Relaxed surfaces of Pd4MnH (Cmmm)

Miller indices refer to the conventional cell with roughly a = 4.0 Å, b = 19.8 Å, c = 4.0 Å. A slab's termination, or an adsorbate's site, needn't be the most stable one. Unless it was free, the lattice is the bulk crystal's, which may come from another functional.

A (010) slab (4 H, 4 Mn and 16 Pd atoms, net moment 20.2 μB), relaxed in r2SCAN:
24
Lattice="3.9297 0 0 0 3.9529 0 0 0 32.0813" pbc="T T F"
H 1.965 1.976 7.023
Pd 1.965 0 7.217
Pd 0 1.976 7.215
Mn 0 0 9.136
Pd 1.965 1.976 9.15
Pd 1.965 0 11.078
Pd 0 1.976 11.077
Mn 0 0 13.006
Pd 1.965 1.976 13.002
H 1.965 1.976 14.893
Pd 1.965 0 14.982
Pd 0 1.976 15.005
Pd 0 0 17.099
Pd 1.965 1.976 17.076
H 0 1.976 17.188
Mn 1.965 0 19.075
Pd 0 1.976 19.079
Pd 0 0 21.003
Pd 1.965 1.976 21.005
Mn 1.965 0 22.945
Pd 0 1.976 22.932
Pd 0 0 24.865
Pd 1.965 1.976 24.866
H 0 1.976 25.058

A (151) slab (10 H, 10 Mn and 40 Pd atoms, net moment 50.4 μB), relaxed in r2SCAN with the first 24 atoms held:
60
Lattice="5.5739 0 0 1.3526 12.1348 0 0 0 24.6687" pbc="T T F"
H 5.558 4.734 10.515
H 1.369 7.401 10.683
Pd 2.787 1.581 11.708
Mn 5.574 1.579 11.707
Pd 1.385 4.002 11.704
Pd 4.172 4.02 11.716
Pd 2.754 11.335 11.74
Pd 5.541 11.335 11.74
Pd 2.771 6.533 11.776
Pd 5.558 6.515 11.764
Pd 1.369 8.953 11.772
Mn 4.156 8.955 11.773
H 2.787 3.134 12.797
H 4.172 5.801 12.965
Pd 1.402 2.42 13.998
Pd 4.189 2.402 13.985
Pd 2.787 4.914 14.045
Pd 2.771 9.735 14.022
Pd 5.558 9.735 14.022
Pd 1.369 12.116 13.99
Mn 4.156 12.114 13.988
Pd 5.574 4.933 14.058
Mn 1.385 7.355 14.055
Pd 4.172 7.353 14.054
H 2.67 6.438 6.491
H 4.143 8.916 6.544
Pd 1.376 2.383 7.221
Pd 4.14 2.389 7.225
Pd 2.746 4.768 7.166
Pd 1.294 7.251 7.21
Pd 4.119 7.265 7.224
Pd 5.562 9.742 7.228
Pd 2.7 9.756 7.225
Mn 5.542 4.839 7.278
Mn 4.118 12.106 7.317
Pd 6.902 12.112 7.255
Mn 2.771 3.197 9.424
Pd 5.556 3.187 9.443
Pd 1.389 5.632 9.445
Pd 4.143 5.625 9.425
Pd 1.378 0.788 9.482
Pd 4.171 0.788 9.481
Pd 2.756 8.115 9.497
Pd 5.532 8.13 9.492
Mn 1.349 10.537 9.497
Pd 4.136 10.51 9.495
H 5.627 1.49 15.32
Mn 4.187 5.693 16.221
Mn 1.395 10.537 16.197
Pd 1.448 0.763 16.278
Pd 4.193 0.822 16.333
Pd 2.806 3.304 16.309
Pd 5.59 3.288 16.319
Pd 1.401 5.767 16.319
Pd 2.78 8.139 16.267
Pd 5.592 8.134 16.264
Pd 4.204 10.523 16.294
H 1.432 4.147 17.045
H 4.165 2.533 17.115
H 4.188 12.089 17.167

A (131) slab (16 H, 16 Mn and 64 Pd atoms, net moment 81 μB), relaxed in r2SCAN with the first 36 atoms held:
96
Lattice="5.5739 0 0 2.7379 21.558 0 0 0 24.5637" pbc="T T F"
Pd 2.787 1.78 10.699
Mn 5.574 1.778 10.698
Mn 4.156 12.557 10.698
Pd 6.943 12.559 10.699
H 4.172 6.17 11.034
H 2.754 16.949 11.034
Pd 2.771 10.239 11.234
Pd 5.558 10.239 11.234
Pd 4.139 21.018 11.234
Pd 6.926 21.018 11.234
H 2.787 3.528 11.434
H 6.943 14.307 11.434
Mn 1.385 7.92 11.77
Pd 4.172 7.918 11.769
Pd 2.754 18.697 11.769
Mn 5.541 18.699 11.77
Pd 2.787 5.533 12.278
Pd 5.574 5.553 12.286
Pd 4.156 16.332 12.286
Pd 6.943 16.312 12.278
Pd 1.402 3.085 12.759
Pd 4.189 3.064 12.751
Pd 2.771 13.843 12.751
Pd 5.558 13.864 12.759
Mn 2.803 0.697 13.267
Pd 5.59 0.699 13.268
Pd 4.172 11.478 13.268
Mn 6.959 11.476 13.267
H 1.402 5.09 13.603
H 5.558 15.869 13.603
Pd 2.787 9.158 13.803
Pd 5.574 9.158 13.803
Pd 4.156 19.937 13.803
Pd 6.943 19.937 13.803
H 5.59 2.447 14.003
H 4.172 13.226 14.003
H 5.51 17.554 6.714
H 5.524 4.295 7.131
H 4.044 15.086 7.128
Pd 4.053 18.447 7.292
Pd 6.951 18.435 7.277
Pd 4.082 5.134 7.723
Pd 2.679 16.022 7.677
Pd 5.504 16.037 7.676
Pd 1.348 5.206 7.758
Pd 5.54 2.795 8.182
Pd 4.135 13.612 8.158
Mn 6.93 13.715 8.24
Mn 2.745 2.897 8.255
H 1.404 7.186 8.593
Pd 1.37 0.513 8.692
Pd 4.177 0.509 8.691
Pd 2.764 11.309 8.704
Pd 5.532 11.318 8.71
Pd 1.362 8.966 9.178
Mn 2.73 19.754 9.241
Pd 5.519 19.757 9.202
Mn 4.157 8.989 9.271
Pd 2.786 6.652 9.631
Pd 5.547 6.632 9.675
Pd 4.149 17.377 9.744
Pd 6.916 17.389 9.734
Pd 1.358 4.153 10.221
Pd 4.181 4.181 10.225
Pd 2.774 14.935 10.204
Pd 5.526 14.929 10.188
Pd 1.399 6.833 14.314
Mn 4.187 6.83 14.342
Mn 2.769 17.618 14.338
Pd 5.56 17.598 14.3
Pd 5.58 4.44 14.816
Pd 2.831 4.467 14.821
Pd 4.183 15.139 14.881
Pd 6.955 15.155 14.908
Pd 5.579 12.708 15.349
Pd 1.403 1.983 15.401
Pd 4.217 2.002 15.361
Pd 2.772 12.774 15.383
Mn 4.189 10.407 15.757
Mn 2.77 21.217 15.761
Pd 5.565 21.239 15.85
Pd 1.422 10.405 15.856
H 2.794 14.858 16.067
Pd 2.816 8.078 16.322
Pd 5.587 8.089 16.323
Pd 4.177 18.92 16.336
Pd 6.969 18.915 16.336
H 6.962 12.123 16.364
H 2.781 1.456 16.454
Pd 2.809 16.596 16.742
Mn 5.579 16.617 16.676
Mn 1.44 5.709 16.776
Pd 4.221 5.808 16.873
Pd 2.84 3.403 17.289
Pd 5.682 3.477 17.322
H 4.24 4.312 17.922
